Relaxed structures from a DFT study of Y substituting for Al at the (10-14) twin boundary in corundum Al2O3

They can include metastable forms and reference structures, such as a clean host or a free molecule. Learned potentials proposed many of the starting structures, and made any amorphous part.

A periodic cell (95 Al, 144 O and 1 Y atoms), relaxed in r2SCAN:
240
Lattice="4.7595 6.9977 0 -4.7595 6.9977 0 0 -3.3364 30.8349" pbc="T T T"
O -1.085 1.861 0.252
O -2.533 5.36 0.251
O 2.227 5.36 0.252
O -1.085 8.859 0.252
Al -1.806 3.683 0.512
Al -1.811 7.182 0.512
Al 2.948 7.183 0.512
Al -1.806 10.681 0.512
Al 0.569 2.321 0.895
Al 0.573 5.819 0.896
Al 0.569 9.318 0.895
Al 0.573 12.817 0.896
O -0.14 4.128 1.203
O -3.478 7.627 1.203
O 1.282 7.627 1.203
O -0.14 11.126 1.203
O 2.019 3.112 1.967
O -0.878 6.61 1.966
O 3.882 6.61 1.966
O 2.019 10.109 1.966
O -0.161 2.14 2.76
O -3.457 5.639 2.759
O 1.303 5.639 2.76
O -0.161 9.138 2.76
Al 0.569 3.952 3.005
Al -4.187 7.451 3.005
Al 0.573 7.451 3.005
Al 0.569 10.95 3.005
Al -1.806 2.563 3.483
Al -1.811 6.062 3.483
Al 2.948 6.062 3.483
Al -1.806 9.561 3.483
O -1.084 4.378 3.738
O -2.534 7.877 3.737
O 2.226 7.876 3.738
O -1.084 11.376 3.738
O 1.494 3.388 4.517
O -0.353 6.886 4.516
O 4.407 6.886 4.515
O 1.494 10.385 4.515
O -1.082 2.395 5.304
O -2.536 5.894 5.304
O 2.224 5.894 5.305
O -1.082 9.393 5.305
Al -1.809 4.206 5.556
Al 2.95 4.206 5.557
Al -1.808 7.705 5.556
Al 2.951 7.705 5.557
Al 0.571 2.829 6.021
Al -4.19 6.327 6.02
Al 0.57 6.325 6.021
Al 0.572 9.824 6.02
O -0.157 4.639 6.281
O -3.461 8.139 6.28
O 1.298 8.137 6.28
O -0.157 11.637 6.279
O -2.732 3.646 7.064
O 2.027 3.648 7.069
O -0.886 7.146 7.066
O 3.874 7.146 7.066
O -0.153 2.657 7.847
O -3.464 6.156 7.846
O 1.295 6.154 7.848
O -0.154 9.653 7.846
Al 0.573 0.972 8.094
Al 0.57 4.469 8.099
Al 0.573 7.968 8.095
Al 0.568 11.468 8.091
Al -1.808 3.08 8.571
Al -1.812 6.581 8.571
Al 2.949 6.579 8.573
Al -1.806 10.082 8.575
O -1.076 4.896 8.826
O 3.683 4.894 8.824
O -2.54 8.394 8.824
O 2.219 8.391 8.824
O -0.361 0.425 9.614
O -3.255 3.923 9.605
O 1.503 3.924 9.626
O -0.363 7.416 9.616
O -1.096 2.905 10.381
O -2.522 6.407 10.385
O 2.24 6.402 10.384
O -1.098 9.905 10.382
Al -1.8 4.714 10.672
Al 2.953 4.711 10.689
Al -1.811 8.213 10.674
Al 2.943 8.215 10.681
Al 0.565 -0.149 11.063
Al 0.559 3.36 11.081
Al 0.572 6.834 11.066
Al 0.571 10.354 11.056
O 1.304 1.686 11.33
O -0.145 5.16 11.342
O 1.279 8.673 11.315
O -0.148 12.17 11.326
O -2.687 4.146 12.246
O -0.928 0.652 12.271
O 2.08 4.149 12.315
O -0.924 7.639 12.282
O -0.082 3.165 12.783
O -3.534 6.718 12.757
O 1.234 6.707 12.755
O -0.105 10.205 12.755
Al 0.604 1.537 13.127
Al -4.161 5.026 13.142
Al 0.564 8.562 13.129
Al 0.628 5.039 13.218
Al -1.64 3.342 13.709
Al -1.931 6.783 13.703
Al 2.743 6.884 13.724
Al 3.138 3.37 13.772
O 2.177 8.719 13.917
O -0.99 5.096 13.982
O 3.729 5.198 13.998
O -2.561 8.582 14.035
O -3.145 5.593 14.675
O -0.312 2.265 14.944
O 1.396 5.807 14.863
O -0.347 9.407 14.897
O 2.224 3.532 15.502
O -1.144 6.994 15.547
O 3.316 7.054 15.487
O -2.499 3.465 15.611
Al -1.864 1.757 15.903
Al -1.786 5.129 15.889
Al 2.854 5.196 15.882
Al -1.739 8.744 15.89
Y 0.545 -0.261 16.065
Al 0.538 6.538 16.34
Al 0.603 3.061 16.376
Al 0.562 10.054 16.372
O -0.17 4.722 16.618
O 1.263 8.246 16.607
O -0.259 11.687 16.615
O 1.476 1.465 16.76
O -0.876 2.22 17.43
O -2.676 5.688 17.417
O 2.008 5.76 17.419
O -0.874 9.254 17.438
O -3.45 3.247 18.17
O 1.302 3.3 18.24
O -0.179 6.736 18.166
O -0.163 -0.236 18.253
Al -4.193 4.956 18.419
Al 0.561 8.427 18.449
Al 0.584 1.455 18.511
Al 0.567 4.948 18.477
Al -1.813 2.812 18.93
Al 2.956 2.829 18.934
Al -1.817 6.3 18.927
Al 2.949 6.317 18.938
O -1.071 4.492 19.202
O 3.684 4.512 19.193
O -2.532 8 19.214
O 2.211 8.003 19.185
O -0.354 2.001 19.989
O -3.267 5.49 19.96
O 1.491 5.511 19.977
O -0.345 8.992 19.968
O -2.541 2.986 20.747
O -1.074 6.484 20.746
O -1.086 -0.509 20.767
O 2.226 2.992 20.759
Al -1.81 1.177 21.017
Al -1.807 4.672 21.006
Al 2.953 4.68 21.012
Al -1.806 8.171 21.008
Al 0.573 -0.946 21.471
Al 0.576 2.558 21.49
Al 0.57 6.055 21.484
Al 0.571 9.553 21.476
O 1.302 0.74 21.745
O -0.158 4.241 21.747
O 1.3 7.741 21.745
O -0.157 11.238 21.742
O -0.89 1.737 22.524
O -2.726 5.235 22.515
O 2.031 5.234 22.523
O -0.889 8.733 22.518
O -0.161 -0.776 23.299
O -3.454 2.726 23.297
O 1.305 2.725 23.3
O -0.162 6.226 23.299
Al 0.569 0.909 23.554
Al -4.187 4.413 23.55
Al 0.573 4.413 23.555
Al 0.57 7.913 23.553
Al -1.808 2.295 24.035
Al 2.953 2.294 24.032
Al -1.81 5.793 24.031
Al 2.951 5.793 24.033
O -1.07 3.979 24.31
O 3.689 3.978 24.309
O -2.546 7.477 24.309
O 2.213 7.478 24.31
O -3.267 4.968 25.048
O -0.349 8.468 25.049
O -0.349 1.468 25.051
O 1.492 4.968 25.051
O -1.06 -1.027 25.861
O -2.556 2.472 25.861
O 2.203 2.471 25.861
O -1.06 5.971 25.861
Al -1.817 0.666 26.12
Al -1.799 4.166 26.12
Al 2.961 4.165 26.12
Al -1.818 7.664 26.12
Al 0.584 -1.499 26.571
Al 0.559 2 26.572
Al 0.584 5.499 26.573
Al 0.559 8.998 26.572
O 1.297 0.182 26.905
O -0.154 3.681 26.905
O 1.298 7.181 26.905
O -0.154 10.679 26.904
O -2.736 4.817 27.55
O -0.881 1.319 27.551
O 2.024 4.818 27.551
O -0.881 8.316 27.55
O -0.18 -1.443 28.445
O -3.436 2.056 28.444
O 1.323 2.056 28.445
O -0.18 5.555 28.445
Al 0.404 0.356 28.684
Al -4.02 3.856 28.683
Al 0.739 3.855 28.684
Al 0.404 7.355 28.684
Al -1.803 2.152 29.255
Al 2.956 2.152 29.256
Al -1.813 5.651 29.255
Al 2.946 5.65 29.255
O -1.136 0.505 29.667
O -2.481 4.005 29.667
O 2.278 4.004 29.667
O -1.136 7.503 29.667
O 1.462 -0.445 30.136
O -0.319 3.053 30.136
O 1.462 6.552 30.136
O -0.319 10.051 30.136

A periodic cell (95 Al, 144 O and 1 Y atoms), relaxed in r2SCAN:
240
Lattice="4.7595 6.9977 0 -4.7595 6.9977 0 0 -3.3364 30.8349" pbc="T T T"
Al -1.199 1.962 0.189
Al -1.188 5.459 0.184
Al 3.572 5.459 0.184
Al -1.199 8.959 0.189
O -0.517 3.816 0.601
O -1.865 7.313 0.599
O 2.895 7.313 0.598
O -0.517 10.813 0.602
O 0.298 6.366 1.069
O -2.681 9.862 1.067
O 2.079 9.863 1.067
O 0.298 13.363 1.067
O -0.467 1.839 2.02
O -1.913 5.337 2.019
O 2.846 5.337 2.018
O -0.467 8.836 2.02
Al -1.185 3.662 2.279
Al -1.19 7.159 2.276
Al 3.569 7.159 2.275
Al -1.185 10.66 2.28
Al 1.189 2.302 2.659
Al -3.567 5.799 2.658
Al 1.193 5.801 2.658
Al 1.189 9.298 2.66
O 0.482 4.11 2.969
O -2.856 7.609 2.968
O 1.903 7.609 2.968
O 0.482 11.107 2.97
O -2.118 3.096 3.734
O -0.255 6.594 3.731
O 4.505 6.591 3.727
O -2.117 10.093 3.734
O 0.464 2.128 4.524
O -2.831 5.624 4.527
O 1.926 5.625 4.523
O 0.464 9.123 4.527
Al 1.193 3.939 4.767
Al -3.56 7.438 4.762
Al 1.196 7.436 4.767
Al 1.194 10.936 4.769
Al -1.182 2.558 5.246
Al 3.574 6.046 5.242
Al -1.187 6.052 5.247
Al -1.18 9.55 5.25
O -0.461 4.371 5.501
O -1.908 7.864 5.503
O 2.849 7.869 5.496
O -0.455 11.363 5.506
O 0.274 -0.121 6.262
O -2.64 3.386 6.286
O 2.125 3.378 6.28
O 0.27 6.877 6.28
O -0.459 2.392 7.061
O -1.915 5.889 7.091
O 2.849 5.884 7.057
O -0.455 9.387 7.074
Al -1.182 4.203 7.328
Al -1.175 7.694 7.322
Al 3.571 7.701 7.299
Al -1.178 11.198 7.33
Al 1.194 2.838 7.769
Al -3.582 6.319 7.771
Al 1.203 6.323 7.784
Al 1.197 9.826 7.786
O 0.484 4.639 8.022
O -2.829 8.132 8.034
O 1.922 8.139 8.034
O 0.475 11.638 8.057
O -0.26 0.132 8.777
O -0.248 7.142 8.833
O 2.682 3.646 8.855
O -2.108 3.656 8.851
O 0.492 2.675 9.563
O 1.937 6.147 9.598
O 0.461 9.671 9.614
O -2.839 6.161 9.717
Al 1.214 1.008 9.79
Al -3.558 4.449 9.881
Al 1.228 4.455 9.857
Al 1.197 7.992 9.857
Al -1.149 3.079 10.339
Al 3.555 6.619 10.313
Al -1.1 6.553 10.363
Al -1.176 10.037 10.382
O -0.408 4.846 10.565
O -1.91 8.346 10.607
O 2.768 8.46 10.581
O -0.394 11.945 10.675
O 0.102 0.647 11.176
O 2.145 3.888 11.404
O 0.361 7.427 11.379
O -2.663 4.005 11.485
O -0.466 2.902 12.167
O -1.538 6.351 12.186
O 2.912 6.387 12.162
O -0.456 9.847 12.158
Al -1.203 1.229 12.482
Al -1.101 4.629 12.528
Al 3.513 4.63 12.52
Y -3.565 6.532 12.503
Al -1.104 8.175 12.52
Al 1.222 3.298 12.9
Al 1.235 6.794 12.866
Al 1.181 10.281 12.949
O 1.999 1.664 13.117
O 0.548 5.096 13.147
O 1.928 8.623 13.146
O 0.305 11.902 13.347
O -0.326 0.617 14.088
O -2.08 4.093 14.099
O 2.668 4.067 14.123
O -0.256 7.571 14.112
O 0.514 3.085 14.562
O -2.878 6.612 14.589
O 1.906 6.623 14.557
O 0.545 10.042 14.643
Al 1.241 1.412 14.836
Al 1.22 4.987 15.008
Al 1.216 8.43 14.993
Al -3.554 4.982 15.076
Al -0.991 3.263 15.581
Al -1.353 6.779 15.579
Al 3.429 6.799 15.567
Al -1.01 10.251 15.588
O -1.947 1.578 15.83
O -0.432 5.08 15.794
O -1.952 8.575 15.792
O 4.313 5.062 15.85
O 0.216 2.393 16.749
O -2.66 5.811 16.718
O 2.1 5.838 16.701
O 0.224 9.329 16.765
O -0.472 -0.024 17.35
O -1.956 3.471 17.366
O 2.813 3.463 17.362
O -0.487 6.956 17.356
Al -1.195 1.662 17.697
Al -1.224 5.137 17.7
Al 3.537 5.142 17.683
Al -1.203 8.646 17.706
Al 1.175 2.997 18.142
Al -3.6 6.489 18.144
Al 1.165 6.489 18.141
Al 1.173 9.988 18.157
O 1.914 1.182 18.407
O -4.342 4.687 18.421
O 0.421 4.692 18.415
O 1.92 8.179 18.417
O -0.293 2.186 19.233
O -2.131 5.689 19.219
O 2.63 5.688 19.211
O -0.296 9.18 19.236
O 0.431 -0.316 19.961
O -2.856 3.182 19.967
O 1.905 3.183 19.962
O 0.431 6.68 19.962
Al 1.164 1.37 20.232
Al -3.592 4.868 20.233
Al 1.169 4.868 20.231
Al 1.166 8.363 20.236
Al -1.211 2.753 20.715
Al -1.213 6.253 20.711
Al 3.546 6.253 20.707
Al -1.212 9.751 20.716
O -1.946 0.938 20.979
O -0.477 4.439 20.975
O 4.282 4.439 20.976
O -1.948 7.937 20.977
O -2.671 5.431 21.749
O 2.089 5.431 21.747
O 0.252 1.931 21.754
O 0.251 8.927 21.755
O -0.478 -0.57 22.526
O -1.939 2.93 22.527
O 2.821 2.93 22.527
O -0.479 6.428 22.526
Al -1.207 1.115 22.785
Al -1.207 4.616 22.784
Al 3.553 4.617 22.783
Al -1.208 8.114 22.785
Al 1.172 2.497 23.253
Al -3.588 5.997 23.251
Al 1.171 5.997 23.251
Al 1.172 9.495 23.253
O 1.903 0.684 23.521
O -4.317 4.183 23.52
O 0.442 4.183 23.52
O 1.903 7.681 23.521
O -0.288 1.681 24.294
O -2.125 5.18 24.293
O 2.635 5.18 24.292
O -0.288 8.679 24.295
O 0.441 -0.826 25.07
O -2.852 2.673 25.071
O 1.908 2.673 25.07
O 0.441 6.172 25.07
Al 1.174 0.86 25.325
Al -3.582 4.36 25.324
Al 1.177 4.36 25.324
Al 1.173 7.858 25.325
Al -1.204 2.247 25.803
Al -1.206 5.745 25.802
Al 3.553 5.745 25.802
Al -1.204 9.244 25.803
O -1.942 0.431 26.083
O -0.466 3.93 26.083
O 4.294 3.93 26.083
O -1.942 7.429 26.083
O 0.257 1.423 26.821
O -2.663 4.922 26.82
O 2.097 4.922 26.82
O 0.257 8.421 26.821
O -0.453 -1.07 27.631
O -1.95 2.429 27.63
O 2.81 2.429 27.63
O -0.453 5.927 27.631
Al -1.209 0.624 27.889
Al -1.192 4.122 27.889
Al 3.568 4.122 27.889
Al -1.209 7.621 27.889
Al 1.167 1.962 28.339
Al -3.568 5.46 28.34
Al 1.191 5.46 28.34
Al 1.167 8.96 28.339
O 1.907 0.144 28.677
O -4.307 3.643 28.677
O 0.453 3.643 28.677
O 1.907 7.141 28.677
O -0.271 1.282 29.318
O -2.128 4.778 29.317
O 2.631 4.779 29.316
O -0.271 8.279 29.319
O 0.431 -1.475 30.213
O -2.823 2.023 30.214
O 1.936 2.023 30.214
O 0.431 5.522 30.214
Al 1.018 0.324 30.449
Al -3.406 3.823 30.45
Al 1.354 3.823 30.45
Al 1.019 7.321 30.449

A periodic cell (95 Al, 144 O and 1 Y atoms), relaxed in r2SCAN:
240
Lattice="4.7595 6.9977 0 -4.7595 6.9977 0 0 -3.3364 30.8349" pbc="T T T"
Al -1.227 1.874 0.124
Al -1.216 5.371 0.114
Al 3.544 5.371 0.114
Al -1.228 8.872 0.124
O -0.544 3.726 0.533
O -1.882 7.217 0.526
O 2.878 7.217 0.526
O -0.544 10.723 0.533
O 0.275 6.273 1.005
O -2.704 9.764 0.995
O 2.055 9.764 0.995
O 0.276 13.271 1.005
O -0.484 1.736 1.945
O -1.933 5.233 1.944
O 2.826 5.233 1.944
O -0.484 8.733 1.945
Al -1.2 3.56 2.214
Al -1.203 7.052 2.207
Al 3.557 7.052 2.207
Al -1.2 10.558 2.214
Al 1.172 2.186 2.594
Al -3.583 5.687 2.595
Al 1.177 5.687 2.595
Al 1.172 9.184 2.594
O 0.468 3.994 2.898
O -2.869 7.493 2.897
O 1.89 7.493 2.897
O 0.468 10.991 2.899
O -2.13 2.973 3.659
O -0.266 6.471 3.658
O 4.493 6.47 3.658
O -2.13 9.971 3.659
O 0.454 1.995 4.447
O 1.917 5.495 4.45
O 0.454 8.993 4.447
O -2.842 5.495 4.45
Al 1.187 3.808 4.7
Al -3.569 7.308 4.699
Al 1.19 7.308 4.7
Al 1.187 10.806 4.701
Al -1.191 2.412 5.174
Al -1.194 5.912 5.175
Al 3.565 5.912 5.175
Al -1.191 9.41 5.174
O -0.465 4.227 5.426
O -1.913 7.725 5.426
O 2.846 7.725 5.426
O -0.465 11.225 5.427
O 0.271 -0.267 6.204
O -2.642 3.23 6.203
O 2.118 3.23 6.201
O 0.27 6.731 6.206
O -0.455 2.234 6.987
O -1.908 5.733 6.99
O 2.851 5.732 6.989
O -0.454 9.231 6.988
Al -1.179 4.046 7.246
Al -1.176 7.544 7.248
Al 3.582 7.544 7.248
Al -1.179 11.043 7.245
Al 1.2 2.66 7.705
Al -3.562 6.16 7.706
Al 1.2 6.16 7.71
Al 1.202 9.652 7.708
O 0.477 4.471 7.961
O -2.829 7.97 7.963
O 1.931 7.967 7.967
O 0.476 11.469 7.964
O -0.25 -0.026 8.749
O -2.098 3.473 8.748
O 2.664 3.474 8.748
O -0.247 6.974 8.755
O 0.484 2.477 9.52
O -2.827 5.981 9.527
O 1.933 5.976 9.53
O 0.486 9.473 9.523
Al 1.216 0.797 9.776
Al -3.55 4.292 9.774
Al 1.21 4.289 9.78
Al 1.212 7.789 9.795
Al -1.165 9.892 10.25
Al -1.169 2.9 10.253
Al -1.168 6.395 10.254
Al 3.586 6.394 10.254
O -0.437 4.712 10.492
O -1.888 8.205 10.501
O 2.86 8.205 10.506
O -0.435 11.707 10.506
O 0.277 0.228 11.291
O 2.146 3.726 11.289
O -2.619 3.753 11.288
O 0.295 7.219 11.326
O -0.46 2.715 12.032
O -0.418 9.706 12.047
O -1.864 6.214 12.054
O 2.886 6.203 12.068
Al 3.593 4.496 12.349
Al -1.17 1.028 12.358
Al -1.152 4.524 12.356
Al -1.14 8.027 12.363
Al -3.524 6.622 12.698
Al 1.2 3.189 12.767
Al 1.231 6.57 12.775
Al 1.228 10.194 12.758
O 1.93 1.463 12.962
O 0.486 4.949 13.011
O -4.287 4.984 13.027
O 1.939 8.508 12.992
O 2.777 3.794 13.88
O -2.093 3.98 13.919
O -0.297 0.444 13.976
O -0.294 7.491 14.02
O 0.41 2.861 14.4
O -2.872 6.512 14.418
O 1.949 6.586 14.462
O 0.58 10.017 14.499
Al 1.232 1.302 14.677
Al 1.261 8.332 14.718
Al -3.621 4.912 14.855
Al -1.106 3.216 15.39
Y 1.347 4.692 15.358
Al -0.961 10.16 15.413
Al -1.41 6.743 15.502
Al 3.444 6.835 15.493
O -1.985 1.601 15.695
O 4.224 5.057 15.671
O -2.029 8.547 15.692
O -0.721 5.017 15.755
O 0.107 2.586 16.703
O -2.77 5.906 16.651
O 0.087 9.436 16.715
O 2.145 6.129 16.783
O -0.458 0.075 17.243
O 2.635 3.596 17.189
O -2.111 3.478 17.341
O -0.543 6.988 17.26
Al -1.286 1.748 17.624
Al -1.349 5.129 17.604
Al -1.284 8.658 17.618
Al 3.476 5.218 17.662
Al 1.076 3.043 18.126
Al -3.657 6.552 18.079
Al 1.074 6.586 18.14
Al 1.057 10.032 18.109
O 1.844 1.254 18.34
O 0.352 4.764 18.328
O -4.435 4.739 18.367
O 1.833 8.251 18.387
O -0.368 2.225 19.179
O -2.205 5.727 19.151
O 2.566 5.722 19.196
O -0.397 9.223 19.166
O 0.362 -0.275 19.904
O -2.945 3.223 19.938
O 1.831 3.226 19.902
O 0.357 6.729 19.917
Al 1.091 1.401 20.188
Al -3.665 4.909 20.179
Al 1.107 4.913 20.187
Al 1.102 8.416 20.195
Al -1.289 2.782 20.666
Al -1.288 6.276 20.653
Al 3.483 6.282 20.675
Al -1.287 9.778 20.665
O -2.012 0.968 20.93
O -0.544 4.468 20.908
O 4.214 4.464 20.927
O -2.02 7.963 20.915
O 0.186 1.954 21.7
O -2.736 5.455 21.691
O 2.021 5.452 21.704
O 0.179 8.947 21.702
O -0.54 -0.555 22.474
O -2.001 2.946 22.476
O 2.753 2.942 22.47
O -0.543 6.439 22.47
Al -1.271 1.132 22.736
Al -1.267 4.631 22.731
Al 3.491 4.625 22.734
Al -1.271 8.124 22.732
Al 1.109 2.499 23.205
Al -3.65 5.998 23.203
Al 1.106 6 23.206
Al 1.109 9.498 23.205
O 1.842 0.685 23.462
O -4.377 4.185 23.463
O 0.382 4.185 23.461
O 1.841 7.684 23.464
O -0.346 1.677 24.239
O -2.182 5.176 24.237
O 2.578 5.174 24.24
O -0.347 8.675 24.238
O 0.386 -0.838 25.015
O -2.907 2.661 25.016
O 1.852 2.661 25.015
O 0.385 6.16 25.014
Al 1.122 0.846 25.271
Al -3.636 4.347 25.272
Al 1.124 4.346 25.272
Al 1.122 7.845 25.272
Al -1.259 2.223 25.754
Al -1.259 5.721 25.753
Al 3.501 5.721 25.753
Al -1.259 9.221 25.753
O -1.993 0.408 26.023
O -0.517 3.906 26.022
O 4.242 3.906 26.023
O -1.993 7.405 26.022
O 0.207 1.392 26.765
O -2.71 4.892 26.762
O 2.049 4.892 26.763
O 0.207 8.389 26.765
O -0.499 -1.108 27.574
O -1.995 2.391 27.572
O 2.764 2.391 27.572
O -0.499 5.889 27.574
Al -1.255 0.584 27.834
Al -1.231 4.082 27.833
Al 3.528 4.081 27.833
Al -1.255 7.582 27.834
Al 1.122 1.91 28.286
Al -3.613 5.406 28.289
Al 1.146 5.406 28.289
Al 1.122 8.908 28.286
O 1.86 0.091 28.609
O -4.344 3.59 28.609
O 0.415 3.59 28.609
O 1.86 7.089 28.609
O -0.318 1.234 29.264
O -2.163 4.727 29.261
O 2.596 4.727 29.261
O -0.318 8.231 29.263
O 0.401 -1.547 30.144
O -2.86 1.95 30.146
O 1.899 1.95 30.146
O 0.401 5.451 30.144
Al 0.992 0.249 30.392
Al -3.435 3.75 30.396
Al 1.325 3.75 30.396
Al 0.992 7.247 30.392

A periodic cell (96 Al and 144 O atoms), relaxed in r2SCAN:
240
Lattice="4.7595 6.9977 0 -4.7595 6.9977 0 0 -3.3364 30.8349" pbc="T T T"
Al -1.226 1.883 0.13
Al -1.222 5.382 0.13
Al 3.538 5.382 0.13
Al -1.226 8.881 0.13
O -0.551 3.735 0.534
O -1.897 7.234 0.535
O 2.863 7.234 0.535
O -0.551 10.733 0.534
O 0.266 6.282 1.005
O -2.714 9.781 1.005
O 2.046 9.781 1.005
O 0.266 13.28 1.005
O -0.499 1.756 1.957
O -1.948 5.254 1.957
O 2.811 5.254 1.957
O -0.499 8.753 1.957
Al -1.22 3.578 2.22
Al -1.228 7.077 2.22
Al 3.532 7.077 2.22
Al -1.22 10.576 2.22
Al 1.155 2.216 2.606
Al -3.603 5.714 2.606
Al 1.157 5.714 2.606
Al 1.155 9.213 2.606
O 0.445 4.023 2.911
O -2.893 7.522 2.911
O 1.866 7.522 2.911
O 0.445 11.02 2.911
O -2.154 3.007 3.676
O -0.294 6.506 3.676
O 4.466 6.506 3.676
O -2.154 10.004 3.676
O 0.424 2.036 4.47
O -2.872 5.534 4.47
O 1.887 5.535 4.47
O 0.424 9.033 4.47
Al 1.154 3.848 4.719
Al -3.602 7.346 4.719
Al 1.157 7.346 4.719
Al 1.154 10.845 4.719
Al -1.222 2.46 5.199
Al -1.226 5.959 5.199
Al 3.533 5.959 5.199
Al -1.222 9.458 5.199
O -0.499 4.274 5.45
O -1.949 7.773 5.45
O 2.811 7.773 5.45
O -0.499 11.272 5.45
O 0.232 -0.215 6.231
O -2.681 3.284 6.231
O 2.079 3.284 6.231
O 0.232 6.783 6.231
O -0.497 2.292 7.02
O -1.952 5.791 7.02
O 2.808 5.791 7.02
O -0.497 9.29 7.02
Al -1.225 4.103 7.277
Al -1.223 7.602 7.277
Al 3.536 7.602 7.277
Al -1.225 11.101 7.277
Al 1.156 2.726 7.742
Al -3.605 6.225 7.742
Al 1.155 6.225 7.742
Al 1.156 9.724 7.742
O 0.428 4.537 7.998
O -2.876 8.036 7.998
O 1.883 8.036 7.998
O 0.428 11.535 7.998
O -0.301 0.046 8.788
O -2.147 3.545 8.788
O 2.612 3.545 8.788
O -0.301 7.044 8.788
O 0.431 2.555 9.568
O -2.879 6.054 9.568
O 1.88 6.054 9.568
O 0.431 9.553 9.568
Al 1.158 0.87 9.82
Al -3.606 4.369 9.82
Al 1.153 4.369 9.82
Al 1.158 7.867 9.82
Al -1.222 2.981 10.3
Al -1.226 6.48 10.3
Al 3.534 6.48 10.3
Al -1.222 9.979 10.3
O -0.492 4.793 10.549
O -1.956 8.292 10.549
O 2.804 8.292 10.549
O -0.492 11.791 10.549
O 0.225 0.323 11.343
O -2.674 3.822 11.343
O 2.086 3.822 11.343
O 0.225 7.321 11.343
O -0.514 2.806 12.107
O -1.935 6.305 12.108
O 2.825 6.305 12.108
O -0.514 9.804 12.108
Al -1.225 1.114 12.413
Al -1.223 4.613 12.413
Al 3.536 4.613 12.413
Al -1.225 8.112 12.413
Al 1.152 3.25 12.798
Al -3.6 6.75 12.799
Al 1.159 6.75 12.799
Al 1.152 10.249 12.799
O 1.88 1.574 13.062
O -4.328 5.073 13.062
O 0.431 5.073 13.062
O 1.88 8.572 13.062
O -0.334 0.547 14.014
O -2.114 4.046 14.014
O 2.645 4.046 14.014
O -0.334 7.545 14.014
O 0.483 3.094 14.484
O -2.931 6.592 14.484
O 1.829 6.592 14.484
O 0.483 10.091 14.484
Al 1.153 1.447 14.89
Al -3.602 4.946 14.889
Al 1.157 4.946 14.888
Al 1.154 8.445 14.89
Al -1.055 3.247 15.472
Al -1.393 6.746 15.472
Al 3.367 6.745 15.472
Al -1.055 10.245 15.472
O -1.977 1.548 15.711
O -0.47 5.047 15.711
O 4.289 5.047 15.711
O -1.977 8.546 15.711
O 0.226 2.294 16.611
O -2.673 5.793 16.612
O 2.087 5.793 16.612
O 0.226 9.292 16.611
O -0.495 -0.074 17.256
O -1.951 3.425 17.256
O 2.808 3.425 17.256
O -0.495 6.924 17.256
Al -1.211 1.608 17.589
Al -1.236 5.107 17.589
Al 3.523 5.107 17.589
Al -1.211 8.606 17.589
Al 1.165 2.943 18.041
Al -3.612 6.442 18.041
Al 1.148 6.442 18.041
Al 1.165 9.941 18.041
O 1.905 1.139 18.304
O -4.351 4.637 18.304
O 0.408 4.637 18.304
O 1.905 8.136 18.304
O -0.304 2.14 19.117
O -2.143 5.639 19.117
O 2.617 5.639 19.117
O -0.304 9.138 19.117
O 0.419 -0.368 19.858
O -2.865 3.131 19.858
O 1.894 3.131 19.858
O 0.419 6.629 19.858
Al 1.155 1.317 20.133
Al -3.602 4.816 20.133
Al 1.158 4.816 20.133
Al 1.155 8.315 20.133
Al -1.222 2.698 20.614
Al -1.225 6.197 20.614
Al 3.535 6.197 20.614
Al -1.222 9.696 20.614
O -1.957 0.886 20.873
O -0.489 4.385 20.873
O 4.27 4.385 20.873
O -1.957 7.883 20.873
O 0.238 1.875 21.652
O -2.685 5.374 21.652
O 2.075 5.374 21.652
O 0.238 8.873 21.652
O -0.493 -0.628 22.428
O -1.954 2.87 22.428
O 2.806 2.87 22.428
O -0.493 6.369 22.428
Al -1.223 1.058 22.691
Al -1.223 4.557 22.691
Al 3.537 4.557 22.691
Al -1.224 8.056 22.691
Al 1.157 2.434 23.162
Al -3.603 5.933 23.162
Al 1.156 5.933 23.162
Al 1.157 9.432 23.162
O 1.887 0.622 23.425
O -4.333 4.121 23.425
O 0.426 4.121 23.425
O 1.887 7.62 23.425
O -0.305 1.617 24.202
O -2.141 5.116 24.202
O 2.618 5.116 24.202
O -0.305 8.615 24.202
O 0.422 -0.892 24.98
O -2.869 2.607 24.98
O 1.891 2.607 24.98
O 0.422 6.106 24.98
Al 1.155 0.794 25.239
Al -3.602 4.293 25.239
Al 1.158 4.293 25.239
Al 1.155 7.792 25.239
Al -1.222 2.176 25.721
Al -1.224 5.674 25.721
Al 3.535 5.675 25.721
Al -1.222 9.173 25.721
O -1.961 0.362 25.995
O -0.486 3.861 25.995
O 4.274 3.861 25.995
O -1.961 7.36 25.995
O 0.237 1.352 26.737
O -2.683 4.851 26.737
O 2.076 4.851 26.737
O 0.237 8.35 26.737
O -0.475 -1.145 27.549
O -1.972 2.354 27.549
O 2.788 2.354 27.549
O -0.475 5.853 27.549
Al -1.232 0.549 27.812
Al -1.215 4.048 27.812
Al 3.545 4.048 27.812
Al -1.232 7.547 27.812
Al 1.144 1.884 28.265
Al -3.59 5.383 28.265
Al 1.169 5.383 28.265
Al 1.144 8.882 28.265
O 1.884 0.067 28.597
O -4.331 3.566 28.597
O 0.428 3.566 28.597
O 1.884 7.065 28.597
O -0.293 1.198 29.242
O -2.154 4.697 29.242
O 2.606 4.697 29.242
O -0.293 8.196 29.242
O 0.403 -1.555 30.143
O -2.85 1.944 30.143
O 1.91 1.944 30.143
O 0.403 5.443 30.143
Al 0.987 0.246 30.382
Al -3.435 3.744 30.382
Al 1.325 3.744 30.382
Al 0.987 7.243 30.382
